Relaxed crystal structures

FeCoNi2 (P4/mmm), relaxed in r2SCAN:
{"group": "P4/mmm", "cell": {"a": 3.489, "c": 7.124}, "sites": [["Fe", "2g", 0, 0, 0.2482], ["Ni", "2h", 0.5, 0.5, 0.2558], ["Co", "2f", 0, 0.5, 0], ["Ni", "2e", 0, 0.5, 0.5]]}

FeCoNiCu (Pmmm), relaxed in r2SCAN:
{"group": "Pmmm", "cell": {"a": 3.523, "b": 3.441, "c": 3.683}, "sites": [["Fe", "1a", 0, 0, 0], ["Co", "1f", 0.5, 0.5, 0], ["Ni", "1g", 0, 0.5, 0.5], ["Cu", "1d", 0.5, 0, 0.5]]}

FeCoNi2 (Cmcm), relaxed in r2SCAN:
{"group": "Cmcm", "cell": {"a": 4.92, "b": 8.699, "c": 4.038}, "sites": [["Fe", "4c", 0, 0.3316, 0.25], ["Co", "4c", 0, 0.8323, 0.25], ["Ni", "8g", 0.2478, 0.0807, 0.25]]}
